Relaxed surfaces of Fe2O3 (R-3c)

Miller indices refer to the conventional cell with roughly a = 5.0 Å, c = 13.8 Å. A slab's termination, or an adsorbate's site, needn't be the most stable one. Unless it was free, the lattice is the bulk crystal's, which may come from another functional.

A (01-12) slab with H2O added as an adsorbate (16 Fe, 2 H and 25 O atoms), relaxed in r2SCAN+U with the first 12 atoms held:
43
Lattice="5.0481 5.4414 0 -5.0481 5.4414 0 0 0 20.0874" pbc="T T F"
O 0.805 3.527 5.887
O -3.338 6.248 5.886
O 1.712 6.248 5.886
O 0.805 8.969 5.884
Fe 0.169 1.767 6.299
Fe -2.704 4.488 6.295
Fe 2.345 4.485 6.299
Fe 0.171 7.208 6.296
O -1.536 2.954 6.846
O -0.996 5.675 6.845
O -1.536 8.395 6.847
O 4.052 5.674 6.85
Fe -0.094 4.175 7.668
Fe -2.436 6.883 7.667
Fe 2.584 6.899 7.674
Fe -0.073 9.605 7.66
O 0.814 2.152 8.119
O -3.335 4.864 8.141
O 1.707 4.873 8.146
O 0.786 7.592 8.155
O -1.756 6.735 9.446
O 3.347 6.811 9.448
O -0.81 4.02 9.484
O -0.812 9.479 9.453
Fe 0.128 2.039 9.87
Fe 2.458 4.724 9.914
Fe -2.605 4.843 9.943
Fe -0.07 7.497 9.927
O 1.484 3.275 10.709
O -4.093 5.976 10.733
O 0.987 6.019 10.72
O 1.544 8.729 10.775
Fe 2.609 7.15 11.231
Fe -0.132 4.512 11.255
Fe -0.17 9.877 11.319
O -1.681 5.396 11.711
O 3.317 5.421 11.683
Fe -2.484 7.173 11.686
O -0.842 8.134 11.718
O -0.807 2.66 11.87
H -0.145 2.25 12.491
O 1.41 1.866 13.182
H 1.737 2.203 14.018

A (01-12) slab with H2O added as an adsorbate (16 Fe, 2 H and 25 O atoms), relaxed in r2SCAN+U with the first 12 atoms held:
43
Lattice="5.0481 5.4414 0 -5.0481 5.4414 0 0 0 20.0874" pbc="T T F"
O 0.805 3.527 5.887
O -3.338 6.248 5.886
O 1.712 6.248 5.886
O 0.805 8.969 5.884
Fe 0.169 1.767 6.299
Fe -2.704 4.488 6.295
Fe 2.345 4.485 6.299
Fe 0.171 7.208 6.296
O -1.536 2.954 6.846
O -0.996 5.675 6.845
O -1.536 8.395 6.847
O 4.052 5.674 6.85
Fe -0.089 4.172 7.664
Fe -2.438 6.888 7.68
Fe 2.594 6.895 7.667
Fe -0.082 9.607 7.661
O 0.81 2.15 8.13
O -3.336 4.864 8.138
O 1.706 4.873 8.141
O 0.795 7.584 8.149
O 3.34 6.79 9.447
O -0.824 9.481 9.439
O -0.814 4.044 9.46
O -1.748 6.757 9.482
Fe 0.105 2.033 9.898
Fe -2.609 4.793 9.926
Fe 2.439 4.754 9.918
Fe 0.026 7.464 9.929
O 1.519 3.262 10.706
O -4.083 5.949 10.707
O 0.991 5.98 10.745
O 1.545 8.697 10.748
Fe -0.17 4.456 11.274
Fe 2.698 7.17 11.272
Fe -0.179 9.866 11.267
Fe -2.397 7.171 11.467
O -1.712 5.385 11.734
O 3.338 5.406 11.701
O -0.802 8.117 11.711
O -0.761 2.648 11.778
H 0.467 2.138 12.723
O 1.372 1.958 13.143
H -3.761 6.617 13.694

A (01-12) slab with NH3 added as an adsorbate (16 Fe, 3 H, 1 N and 24 O atoms), relaxed in r2SCAN+U with the first 12 atoms held:
44
Lattice="5.0481 5.4414 0 -5.0481 5.4414 0 0 0 20.0874" pbc="T T F"
O 0.805 3.527 5.887
O -3.338 6.248 5.886
O 1.712 6.248 5.886
O 0.805 8.969 5.884
Fe 0.169 1.767 6.299
Fe -2.704 4.488 6.295
Fe 2.345 4.485 6.299
Fe 0.171 7.208 6.296
O -1.536 2.954 6.846
O -0.996 5.675 6.845
O -1.536 8.395 6.847
O 4.052 5.674 6.85
Fe -0.088 4.17 7.66
Fe -2.44 6.889 7.682
Fe 2.597 6.894 7.666
Fe -0.082 9.608 7.661
O 0.808 2.148 8.136
O -3.339 4.868 8.14
O 1.707 4.872 8.14
O 0.797 7.586 8.147
O -0.82 4.048 9.444
O 3.344 6.778 9.445
O -0.824 9.483 9.443
O -1.744 6.761 9.481
Fe 0.105 2.03 9.914
Fe -2.609 4.794 9.927
Fe 2.437 4.757 9.917
Fe 0.03 7.468 9.925
O 1.521 3.265 10.717
O -4.077 5.956 10.739
O 0.989 5.981 10.737
O 1.538 8.699 10.736
Fe -0.173 4.443 11.253
Fe 2.694 7.172 11.263
Fe -0.182 9.872 11.268
Fe -2.379 7.167 11.465
O -0.789 2.661 11.749
O -1.702 5.376 11.729
O 3.331 5.403 11.719
O -0.79 8.123 11.728
H 0.597 2.078 12.962
N 1.561 1.919 13.288
H 1.854 2.704 13.856
H -3.446 6.521 13.853

A (01-12) slab (16 Fe and 24 O atoms), relaxed in r2SCAN+U with the first 12 atoms held:
40
Lattice="5.0481 5.4414 0 -5.0481 5.4414 0 0 0 20.0874" pbc="T T F"
O 0.805 3.527 5.887
O -3.338 6.248 5.886
O 1.712 6.248 5.886
O 0.805 8.969 5.884
Fe 0.169 1.767 6.299
Fe -2.704 4.488 6.295
Fe 2.345 4.485 6.299
Fe 0.171 7.208 6.296
O -1.536 2.954 6.846
O -0.996 5.675 6.845
O -1.536 8.395 6.847
O 4.052 5.674 6.85
Fe -0.086 4.17 7.665
Fe -2.447 6.89 7.665
Fe 2.6 6.89 7.665
Fe -0.085 9.61 7.666
O 0.805 2.146 8.144
O -3.337 4.866 8.142
O 1.71 4.866 8.143
O 0.804 7.588 8.142
O -0.813 4.057 9.448
O -1.72 6.777 9.448
O 3.328 6.777 9.449
O -0.813 9.497 9.449
Fe 0.076 2.033 9.925
Fe -2.61 4.754 9.925
Fe 2.438 4.754 9.926
Fe 0.077 7.474 9.925
O 1.529 3.248 10.745
O -4.062 5.969 10.744
O 0.986 5.969 10.744
O 1.528 8.69 10.744
Fe -0.179 4.436 11.294
Fe -2.354 7.157 11.294
Fe 2.694 7.157 11.294
Fe -0.179 9.878 11.294
O -0.813 2.674 11.706
O -1.721 5.395 11.705
O 3.327 5.395 11.706
O -0.813 8.116 11.706
